Relaxed structures from a DFT study of these cases:
- Zr (P63/mmc)
- pseudomorphic Zr on monolayer WS2

They can include metastable forms and reference structures, such as a clean host or a free molecule. Learned potentials proposed many of the starting structures, and made any amorphous part.

Whole layers (S2WZr, net moment 0.3 μB), relaxed in r2SCAN+rVV10:
4
Lattice="3.1701 0 0 1.5851 2.7454 0 0 0 25.1" pbc="T T F"
S 1.585 0.915 1.98
W 0 0 3.537
S 1.585 0.915 5.137
Zr 1.585 0.915 7.737

Whole layers (S2WZr, net moment 0.9 μB), relaxed in r2SCAN+rVV10:
4
Lattice="3.1701 0 0 1.5851 2.7454 0 0 0 25.1" pbc="T T F"
S 1.387 0.801 2.028
W 4.557 2.631 3.57
S 1.387 0.801 5.25
Zr 4.557 2.631 7.004

Whole layers (S2WZr, net moment 0.5 μB), relaxed in PBEsol:
4
Lattice="3.1463 0 0 1.5732 2.7248 0 0 0 24.9115" pbc="T T F"
S 1.573 0.908 1.959
W 0 0 3.507
S 1.573 0.908 5.182
Zr 0 0 6.888

Whole layers (S2WZr, net moment 0.6 μB), relaxed in rev-vdW-DF2:
4
Lattice="3.1733 0 0 1.5866 2.7482 0 0 0 25.1254" pbc="T T F"
S 1.587 0.916 1.973
W 0 0 3.528
S 1.587 0.916 5.222
Zr 0 0 6.958

Whole layers (S2WZr2, net moment 1.2 μB), relaxed in r2SCAN+rVV10:
5
Lattice="3.1701 0 0 1.5851 2.7454 0 0 0 25.1" pbc="T T F"
S 1.585 0.915 1.942
W 1.585 2.745 3.487
S 1.585 0.915 5.163
Zr 3.17 0.001 7.022
Zr 3.17 1.831 9.532

Whole layers (S2WZr2, net moment 1 μB), relaxed in r2SCAN+rVV10:
5
Lattice="3.1701 0 0 1.5851 2.7454 0 0 0 25.1" pbc="T T F"
S 1.743 1.006 1.978
W 0.158 0.091 3.525
S 1.743 1.006 5.192
Zr 0.157 0.091 7.051
Zr 1.747 1.008 9.558

Whole layers (S2WZr2, net moment 1.1 μB), relaxed in r2SCAN+rVV10:
5
Lattice="3.1701 0 0 1.5851 2.7454 0 0 0 25.1" pbc="T T F"
S 1.585 0.457 1.765
W 1.585 2.288 3.325
S 1.585 0.457 4.922
Zr 1.585 0.458 7.628
Zr 3.17 1.373 10.104

Whole layers (S2WZr2, net moment 0.3 μB), relaxed in r2SCAN+rVV10:
5
Lattice="3.1701 0 0 1.5851 2.7454 0 0 0 25.1" pbc="T T F"
S 1.746 0.551 1.793
W 1.746 2.381 3.354
S 1.746 0.55 4.948
Zr 1.741 0.548 7.661
Zr 3.324 1.462 10.148

Whole layers (S2WZr2), relaxed in PBEsol:
5
Lattice="3.1463 0 0 1.5732 2.7248 0 0 0 24.9115" pbc="T T F"
S 1.573 0.908 1.928
W 0 0 3.484
S 1.573 0.908 5.143
Zr 0 0 6.983
Zr 1.573 0.908 9.436

Whole layers (S2WZr2), relaxed in rev-vdW-DF2:
5
Lattice="3.1733 0 0 1.5866 2.7482 0 0 0 25.1254" pbc="T T F"
S 1.587 0.916 1.943
W 0 0 3.507
S 1.587 0.916 5.182
Zr 0 0 7.053
Zr 1.587 0.916 9.511

Whole layers (S2WZr3, net moment 0.8 μB), relaxed in r2SCAN+rVV10:
6
Lattice="3.1701 0 0 1.5851 2.7454 0 0 0 25.1" pbc="T T F"
S 1.585 0.915 1.921
W 0 0 3.466
S 1.585 0.915 5.135
Zr 3.17 0 6.983
Zr 1.585 0.915 9.607
Zr 3.17 1.83 12.1

Whole layers (S2WZr3, net moment 0.7 μB), relaxed in r2SCAN+rVV10:
6
Lattice="3.1701 0 0 1.5851 2.7454 0 0 0 25.1" pbc="T T F"
S 1.452 0.838 1.942
W 4.622 2.668 3.486
S 1.452 0.838 5.161
Zr 4.623 2.669 7.001
Zr 1.454 0.84 9.647
Zr 4.624 2.67 12.134

Whole layers (S2WZr3, net moment 0.7 μB), relaxed in r2SCAN+rVV10:
6
Lattice="3.1701 0 0 1.5851 2.7454 0 0 0 25.1" pbc="T T F"
S 1.585 0.915 1.925
W 0 0 3.464
S 1.585 0.915 5.151
Zr 0 0 6.972
Zr 3.17 1.831 9.614
Zr 1.585 0.916 12.093

Whole layers (S2WZr3, net moment 0.9 μB), relaxed in r2SCAN+rVV10:
6
Lattice="3.1701 0 0 1.5851 2.7454 0 0 0 25.1" pbc="T T F"
S 1.722 0.996 1.952
W 0.137 0.081 3.49
S 1.722 0.995 5.18
Zr 0.135 0.079 6.989
Zr 3.291 1.898 9.637
Zr 0.126 0.07 12.129

Whole layers (S2WZr3, net moment 0.2 μB), relaxed in r2SCAN+rVV10:
6
Lattice="3.1701 0 0 1.5851 2.7454 0 0 0 25.1" pbc="T T F"
S 1.742 0.549 1.765
W 1.742 2.379 3.325
S 1.742 0.549 4.923
Zr 1.743 0.548 7.616
Zr 3.329 1.464 10.241
Zr 1.744 2.38 12.721

Whole layers (S2WZr3, net moment 1.4 μB), relaxed in r2SCAN+rVV10:
6
Lattice="3.1701 0 0 1.5851 2.7454 0 0 0 25.1" pbc="T T F"
S 1.585 0.459 1.726
W 1.585 2.289 3.286
S 1.585 0.459 4.883
Zr 1.585 0.457 7.575
Zr 3.17 1.372 10.21
Zr 1.585 2.287 12.708

Whole layers (S2WZr3, net moment 0.2 μB), relaxed in r2SCAN+rVV10:
6
Lattice="3.1701 0 0 1.5851 2.7454 0 0 0 25.1" pbc="T T F"
S 1.451 0.381 1.745
W 1.451 2.211 3.304
S 1.45 0.38 4.902
Zr 1.452 0.381 7.596
Zr 3.042 1.299 10.247
Zr 1.456 0.383 12.753

Whole layers (S2WZr3), relaxed in PBEsol:
6
Lattice="3.1463 0 0 1.5732 2.7248 0 0 0 24.9115" pbc="T T F"
S 1.573 0.908 1.907
W 0 0 3.459
S 1.573 0.908 5.126
Zr 0 0 6.944
Zr 1.573 0.908 9.54
Zr 3.146 1.816 11.989

Whole layers (S2WZr3), relaxed in rev-vdW-DF2:
6
Lattice="3.1733 0 0 1.5866 2.7482 0 0 0 25.1254" pbc="T T F"
S 1.587 0.916 1.924
W 0 0 3.483
S 1.587 0.916 5.168
Zr 0 0 7.015
Zr 1.586 0.916 9.615
Zr 3.173 1.832 12.08
